Relaxed structures from a DFT study of Al(C2H5)2Cp adsorbed on Al/Ni-terminated NiAl(110)

They can include metastable forms and reference structures, such as a clean host or a free molecule. Learned potentials proposed many of the starting structures, and made any amorphous part.

A slab (Al57C9H15Ni56), relaxed in rev-vdW-DF2 with the first 56 atoms held:
137
Lattice="14.112 0 0 -4.704 11.6418 0 0 0 25" pbc="T T F"
Ni 0 0 6
Ni 7.056 0 6
Al 4.704 0.832 6
Al 11.76 0.832 6
Ni 2.352 1.663 6
Ni 9.408 1.663 6
Al 0 2.495 6
Al 7.056 2.495 6
Ni 4.704 3.326 6
Ni 11.76 3.326 6
Al 2.352 4.158 6
Al 9.408 4.158 6
Ni 0 4.989 6
Ni 7.056 4.989 6
Al -2.352 5.821 6
Al 4.704 5.821 6
Ni 2.352 6.652 6
Ni 9.408 6.652 6
Al 0 7.484 6
Al 7.056 7.484 6
Ni -2.352 8.316 6
Ni 4.704 8.316 6
Al 2.352 9.147 6
Al 9.408 9.147 6
Ni 0 9.979 6
Ni 7.056 9.979 6
Al -2.352 10.81 6
Al 4.704 10.81 6
Ni 3.528 0 8.037
Ni 10.584 0 8.037
Al 1.176 0.832 8.037
Al 8.232 0.832 8.037
Ni 5.88 1.663 8.037
Ni 12.936 1.663 8.037
Al 3.528 2.495 8.037
Al 10.584 2.495 8.037
Ni 1.176 3.326 8.037
Ni 8.232 3.326 8.037
Al -1.176 4.158 8.037
Al 5.88 4.158 8.037
Ni 3.528 4.989 8.037
Ni 10.584 4.989 8.037
Al 1.176 5.821 8.037
Al 8.232 5.821 8.037
Ni -1.176 6.652 8.037
Ni 5.88 6.652 8.037
Al 3.528 7.484 8.037
Al 10.584 7.484 8.037
Ni 1.176 8.316 8.037
Ni 8.232 8.316 8.037
Al -1.176 9.147 8.037
Al 5.88 9.147 8.037
Ni -3.528 9.979 8.037
Ni 3.528 9.979 8.037
Al 1.176 10.81 8.037
Al 8.232 10.81 8.037
Ni 7.079 0.013 10.025
Ni 2.36 1.669 10.034
Ni 9.403 1.665 10.045
Ni 11.738 3.319 10.025
Al 9.398 4.144 10.046
Ni 9.411 6.626 10.021
Ni 4.723 8.325 10.022
Al 9.405 9.129 10.04
Ni 7.054 9.967 10.046
Ni 9.4 11.627 10.035
Al 4.723 0.842 10.051
Al 11.758 0.816 10.058
Al -0.004 2.481 10.056
Al 7.061 2.497 10.076
Ni 4.716 3.334 10.052
Al 2.358 4.152 10.058
Ni -0.02 4.996 10.078
Ni 7.064 4.979 10.052
Al -2.35 5.815 10.105
Al 4.714 5.821 10.052
Ni 2.348 6.672 10.073
Al 7.06 7.482 10.056
Ni -2.327 8.297 10.116
Al 2.355 9.152 10.093
Ni -0.002 9.953 10.115
Al -2.355 10.815 10.068
Al 4.715 10.815 10.052
Al 0 7.483 10.174
Ni 3.557 0.054 11.959
Ni 12.941 1.614 11.982
Ni 5.891 1.686 12.007
Ni 1.171 3.299 11.974
Ni 8.27 3.338 12.046
Ni 10.505 4.91 12.027
Ni 3.552 4.986 11.975
Ni 5.902 6.646 11.979
Ni 8.226 8.322 11.98
Ni -3.587 9.959 11.957
Ni 3.597 10.018 11.986
Ni 5.882 11.617 11.991
Al -1.216 4.061 12.131
Al 1.211 5.768 12.113
Al 10.527 7.443 12.128
Al 3.623 7.487 12.126
Al 1.223 10.864 12.11
Al 1.187 0.812 12.177
Al 8.244 0.847 12.216
Al 10.606 2.43 12.155
Al 3.528 2.51 12.199
Al 5.897 4.161 12.204
Al 8.213 5.851 12.16
Ni -1.213 6.519 12.187
Ni 1.32 8.325 12.167
Al 5.899 9.137 12.219
Al -1.239 9.234 12.199
Al 8.223 10.798 12.21
C -0.129 6.458 14.096
C 1.072 7.329 14.091
Al 9.379 4.163 14.171
C -1.279 7.309 14.19
C -0.839 8.702 14.233
C 0.623 8.686 14.177
H -0.108 5.453 14.522
H 2.024 6.993 14.504
H -2.23 6.977 14.605
H 1.24 9.492 14.573
H 7.488 5.974 14.744
H -1.379 9.452 14.815
H 12.515 3.52 14.922
H 10.55 1.951 15.003
H 9.601 7.277 15.17
C 8.334 5.496 15.268
C 10.448 2.978 15.396
C 11.832 3.511 15.792
C 9.204 6.577 15.926
H 7.868 4.856 16.044
H 11.791 4.539 16.187
H 9.81 2.888 16.297
H 10.062 6.15 16.47
H 12.315 2.884 16.56
H 8.633 7.185 16.648

A slab (Al57C9H15Ni56), relaxed in rev-vdW-DF2 with the first 56 atoms held:
137
Lattice="14.112 0 0 -4.704 11.6418 0 0 0 25" pbc="T T F"
Ni 0 0 6
Ni 7.056 0 6
Al 4.704 0.832 6
Al 11.76 0.832 6
Ni 2.352 1.663 6
Ni 9.408 1.663 6
Al 0 2.495 6
Al 7.056 2.495 6
Ni 4.704 3.326 6
Ni 11.76 3.326 6
Al 2.352 4.158 6
Al 9.408 4.158 6
Ni 0 4.989 6
Ni 7.056 4.989 6
Al -2.352 5.821 6
Al 4.704 5.821 6
Ni 2.352 6.652 6
Ni 9.408 6.652 6
Al 0 7.484 6
Al 7.056 7.484 6
Ni -2.352 8.316 6
Ni 4.704 8.316 6
Al 2.352 9.147 6
Al 9.408 9.147 6
Ni 0 9.979 6
Ni 7.056 9.979 6
Al -2.352 10.81 6
Al 4.704 10.81 6
Ni 3.528 0 8.037
Ni 10.584 0 8.037
Al 1.176 0.832 8.037
Al 8.232 0.832 8.037
Ni 5.88 1.663 8.037
Ni 12.936 1.663 8.037
Al 3.528 2.495 8.037
Al 10.584 2.495 8.037
Ni 1.176 3.326 8.037
Ni 8.232 3.326 8.037
Al -1.176 4.158 8.037
Al 5.88 4.158 8.037
Ni 3.528 4.989 8.037
Ni 10.584 4.989 8.037
Al 1.176 5.821 8.037
Al 8.232 5.821 8.037
Ni -1.176 6.652 8.037
Ni 5.88 6.652 8.037
Al 3.528 7.484 8.037
Al 10.584 7.484 8.037
Ni 1.176 8.316 8.037
Ni 8.232 8.316 8.037
Al -1.176 9.147 8.037
Al 5.88 9.147 8.037
Ni -3.528 9.979 8.037
Ni 3.528 9.979 8.037
Al 1.176 10.81 8.037
Al 8.232 10.81 8.037
Ni 7.061 0.014 10.022
Ni 9.403 1.663 10.047
Al -0.005 2.496 10.05
Ni 4.726 3.344 10.02
Ni 11.751 3.32 10.038
Ni -0.006 4.995 10.04
Ni 7.056 4.991 10.044
Ni 9.392 6.645 10.021
Ni 2.354 6.668 10.044
Al 0.002 7.487 10.038
Ni 4.707 8.331 10.04
Ni 7.035 9.967 10.023
Al 4.709 0.837 10.093
Al 11.749 0.829 10.057
Ni 2.38 1.644 10.088
Al 7.067 2.504 10.058
Al 2.362 4.164 10.057
Al 9.405 4.156 10.069
Al 4.709 5.834 10.062
Al 11.753 5.82 10.07
Al 7.044 7.477 10.057
Ni -2.348 8.34 10.112
Al 9.404 9.138 10.094
Al 2.348 9.156 10.07
Ni -0.03 9.99 10.115
Al -2.359 10.815 10.146
Al 4.697 10.816 10.066
Ni 9.412 11.603 10.086
Ni 10.551 0.016 11.992
Ni 5.931 1.719 11.986
Ni 12.911 1.672 11.974
Ni 1.173 3.332 11.967
Ni 8.229 3.33 12.001
Ni 3.555 5.029 11.989
Ni 10.567 4.969 11.996
Ni -1.116 6.651 11.989
Ni 5.881 6.66 11.999
Ni 1.16 8.264 12
Ni 8.161 8.283 11.987
Ni 3.539 9.988 11.995
Al 1.132 0.883 12.105
Al 3.564 2.586 12.121
Al 10.55 7.437 12.107
Al 1.228 10.829 12.115
Al 8.13 10.808 12.129
Ni 3.565 0.098 12.169
Al 8.226 0.84 12.218
Al 10.576 2.497 12.204
Al -1.178 4.152 12.176
Al 5.892 4.181 12.213
Al 1.202 5.784 12.152
Al 8.229 5.817 12.212
Al 3.538 7.501 12.177
Al -1.173 9.137 12.196
Al 5.858 9.152 12.219
Ni -3.642 9.977 12.174
C 2.522 0.225 14.047
C -2.984 9.642 14.133
C -3.402 11.014 14.05
C -1.037 11.001 14.125
Al -0.196 7.604 14.22
C -1.498 9.586 14.288
H 2.511 1.224 14.488
H -4.336 11.369 14.492
H 10.497 8.881 14.595
H -0.105 11.332 14.586
H 1.988 8.97 14.849
H -2.395 6.313 14.854
H 2.741 6.541 15.004
H -0.959 5.431 15.318
C -1.41 6.442 15.333
C 1.357 8.215 15.344
H -1.205 9.183 15.277
C 2.218 7.043 15.836
H 0.897 8.724 16.216
H 1.614 6.27 16.34
H 2.994 7.366 16.549
C -1.573 6.92 16.784
H -2.074 7.901 16.845
H -0.604 7.021 17.298
H -2.184 6.221 17.379

A slab (Al57C9H15Ni56), relaxed in rev-vdW-DF2 with the first 56 atoms held:
137
Lattice="14.112 0 0 -4.704 11.6418 0 0 0 25" pbc="T T F"
Ni 0 0 6
Ni 7.056 0 6
Al 4.704 0.832 6
Al 11.76 0.832 6
Ni 2.352 1.663 6
Ni 9.408 1.663 6
Al 0 2.495 6
Al 7.056 2.495 6
Ni 4.704 3.326 6
Ni 11.76 3.326 6
Al 2.352 4.158 6
Al 9.408 4.158 6
Ni 0 4.989 6
Ni 7.056 4.989 6
Al -2.352 5.821 6
Al 4.704 5.821 6
Ni 2.352 6.652 6
Ni 9.408 6.652 6
Al 0 7.484 6
Al 7.056 7.484 6
Ni -2.352 8.316 6
Ni 4.704 8.316 6
Al 2.352 9.147 6
Al 9.408 9.147 6
Ni 0 9.979 6
Ni 7.056 9.979 6
Al -2.352 10.81 6
Al 4.704 10.81 6
Ni 3.528 0 8.037
Ni 10.584 0 8.037
Al 1.176 0.832 8.037
Al 8.232 0.832 8.037
Ni 5.88 1.663 8.037
Ni 12.936 1.663 8.037
Al 3.528 2.495 8.037
Al 10.584 2.495 8.037
Ni 1.176 3.326 8.037
Ni 8.232 3.326 8.037
Al -1.176 4.158 8.037
Al 5.88 4.158 8.037
Ni 3.528 4.989 8.037
Ni 10.584 4.989 8.037
Al 1.176 5.821 8.037
Al 8.232 5.821 8.037
Ni -1.176 6.652 8.037
Ni 5.88 6.652 8.037
Al 3.528 7.484 8.037
Al 10.584 7.484 8.037
Ni 1.176 8.316 8.037
Ni 8.232 8.316 8.037
Al -1.176 9.147 8.037
Al 5.88 9.147 8.037
Ni -3.528 9.979 8.037
Ni 3.528 9.979 8.037
Al 1.176 10.81 8.037
Al 8.232 10.81 8.037
Ni 7.079 0.012 10.008
Ni 2.353 1.67 10.03
Ni 9.408 1.666 10.04
Ni 4.702 3.337 10.044
Ni -0.017 5 10.043
Ni 7.053 4.993 10.043
Al 11.745 5.812 10.033
Ni 9.41 6.652 10.049
Ni 4.704 8.325 10.033
Ni 7.057 9.973 10.047
Ni 9.404 11.637 10.036
Al 4.71 0.842 10.055
Al 11.755 0.826 10.063
Al 0.002 2.489 10.066
Al 7.058 2.503 10.07
Ni 11.759 3.323 10.051
Al 2.349 4.166 10.063
Al 9.402 4.155 10.068
Al 4.7 5.827 10.071
Ni 2.338 6.665 10.071
Al 0.005 7.496 10.144
Al 7.054 7.484 10.067
Ni -2.342 8.303 10.056
Al 2.334 9.141 10.109
Al 9.407 9.148 10.064
Ni -0.021 9.96 10.107
Al -2.357 10.807 10.066
Al 4.716 10.817 10.06
Ni 10.59 0.003 11.998
Ni 12.928 1.641 11.979
Ni 5.882 1.696 11.991
Ni 1.187 3.314 11.981
Ni 8.231 3.337 12.001
Ni 3.509 4.995 11.997
Ni 10.593 4.994 11.99
Ni -1.28 6.558 12.01
Ni 5.894 6.656 11.994
Ni 8.229 8.318 11.989
Ni -3.531 9.985 11.986
Ni 3.573 10.012 11.976
Ni -1.172 11.64 11.961
Al 1.219 10.883 12.069
Al 1.18 0.827 12.194
Al 8.237 0.847 12.204
Al 3.528 2.492 12.193
Al 10.572 2.492 12.183
Al -1.157 4.107 12.187
Al 5.872 4.175 12.2
Al 1.144 5.803 12.171
Al 8.23 5.821 12.19
Al 3.571 7.486 12.156
Al 10.562 7.505 12.172
Ni 1.191 8.327 12.18
Al 5.887 9.148 12.209
Al 8.236 10.806 12.204
Al -1.213 9.11 12.32
Al -2.032 5.837 14.306
C 0.945 8.66 14.443
H 1.928 9.128 14.364
H 12.562 3.193 14.495
H -0.415 10.476 14.477
C -0.305 9.396 14.586
H 0.847 4.063 14.811
H 9.916 7.252 14.897
H 9.678 5.519 15.014
C 0.737 7.386 15.02
C -1.326 4.087 15.11
H 1.505 6.625 15.155
C -1.227 8.565 15.234
C 10.385 6.327 15.284
C -0.605 7.303 15.476
H -2.247 8.839 15.498
C 0.109 3.973 15.628
H 12.07 3.995 15.953
H 0.292 2.998 16.11
H -0.947 6.579 16.219
H 0.348 4.748 16.373
C 10.503 6.41 16.813
H 11.104 7.274 17.139
H 10.971 5.509 17.242
H 9.516 6.513 17.294

A slab (Al57C9H15Ni56), relaxed in rev-vdW-DF2 with the first 56 atoms held:
137
Lattice="14.112 0 0 -4.704 11.6418 0 0 0 25" pbc="T T F"
Ni 0 0 6
Ni 7.056 0 6
Al 4.704 0.832 6
Al 11.76 0.832 6
Ni 2.352 1.663 6
Ni 9.408 1.663 6
Al 0 2.495 6
Al 7.056 2.495 6
Ni 4.704 3.326 6
Ni 11.76 3.326 6
Al 2.352 4.158 6
Al 9.408 4.158 6
Ni 0 4.989 6
Ni 7.056 4.989 6
Al -2.352 5.821 6
Al 4.704 5.821 6
Ni 2.352 6.652 6
Ni 9.408 6.652 6
Al 0 7.484 6
Al 7.056 7.484 6
Ni -2.352 8.316 6
Ni 4.704 8.316 6
Al 2.352 9.147 6
Al 9.408 9.147 6
Ni 0 9.979 6
Ni 7.056 9.979 6
Al -2.352 10.81 6
Al 4.704 10.81 6
Ni 3.528 0 8.037
Ni 10.584 0 8.037
Al 1.176 0.832 8.037
Al 8.232 0.832 8.037
Ni 5.88 1.663 8.037
Ni 12.936 1.663 8.037
Al 3.528 2.495 8.037
Al 10.584 2.495 8.037
Ni 1.176 3.326 8.037
Ni 8.232 3.326 8.037
Al -1.176 4.158 8.037
Al 5.88 4.158 8.037
Ni 3.528 4.989 8.037
Ni 10.584 4.989 8.037
Al 1.176 5.821 8.037
Al 8.232 5.821 8.037
Ni -1.176 6.652 8.037
Ni 5.88 6.652 8.037
Al 3.528 7.484 8.037
Al 10.584 7.484 8.037
Ni 1.176 8.316 8.037
Ni 8.232 8.316 8.037
Al -1.176 9.147 8.037
Al 5.88 9.147 8.037
Ni -3.528 9.979 8.037
Ni 3.528 9.979 8.037
Al 1.176 10.81 8.037
Al 8.232 10.81 8.037
Ni 0.016 0.008 10.021
Ni 2.353 1.661 10.044
Ni 9.415 1.657 10.037
Ni 4.683 3.304 10.02
Ni 11.769 3.332 10.038
Al 9.413 4.156 10.05
Ni 0.004 4.989 10.046
Ni 2.349 6.638 10.024
Ni -2.331 8.327 10.023
Ni -0.003 9.962 10.04
Al 4.705 10.807 10.038
Ni 2.353 11.621 10.047
Al 4.7 0.816 10.061
Al 11.766 0.832 10.072
Al 0.004 2.496 10.068
Al 7.046 2.485 10.056
Al 2.342 4.148 10.059
Ni 7.028 5.006 10.089
Al -2.341 5.823 10.058
Al 4.7 5.813 10.092
Ni 9.405 6.691 10.085
Al 0.007 7.478 10.067
Al 7.064 7.479 10.146
Ni 4.735 8.302 10.107
Al 2.357 9.136 10.068
Al 9.413 9.157 10.094
Ni 7.052 9.952 10.119
Al -2.34 10.817 10.057
Ni 5.852 1.618 11.989
Ni 12.955 1.685 11.995
Ni 1.179 3.322 12.001
Ni 8.237 3.317 11.965
Ni 3.48 4.934 11.987
Ni 10.608 4.982 11.974
Ni -1.145 6.637 11.993
Ni 1.168 8.304 11.995
Ni -3.456 10.013 11.986
Ni 3.547 10.027 11.995
Ni -1.176 11.633 12
Ni 5.818 11.641 11.995
Al 5.844 4.056 12.12
Al 8.276 5.768 12.104
Al 3.482 7.467 12.116
Al 10.68 7.488 12.129
Al 8.267 10.861 12.108
Al 1.179 0.836 12.213
Al 8.207 0.868 12.151
Al 3.516 2.47 12.213
Al 10.586 2.5 12.175
Al -1.169 4.157 12.204
Al 1.181 5.811 12.216
Ni 5.854 6.537 12.164
Ni 8.338 8.334 12.174
Al -1.154 9.141 12.219
Al 5.868 9.15 12.199
Al 1.167 10.789 12.18
C 6.937 6.423 14.034
C 5.76 7.248 14.115
C 8.126 7.317 14.054
C 7.66 8.671 14.139
Al 4.883 10.676 14.23
C 6.171 8.677 14.288
H 6.977 5.426 14.479
H 9.071 6.989 14.492
H 4.846 6.881 14.582
H 8.265 9.457 14.593
H 11.8 0.396 14.783
H 2.371 10.627 14.896
H 2.813 8.14 14.96
C 10.865 0.159 15.315
H 5.856 9.063 15.277
H 10.343 1.131 15.416
C 3.283 10.237 15.38
C 3.036 8.792 15.823
H 3.434 10.876 16.272
H 3.902 8.361 16.354
H 2.173 8.712 16.505
H 7.093 10.322 16.653
C 6.462 11.225 16.707
H 11.711 0.305 17.339
H 5.547 10.948 17.254
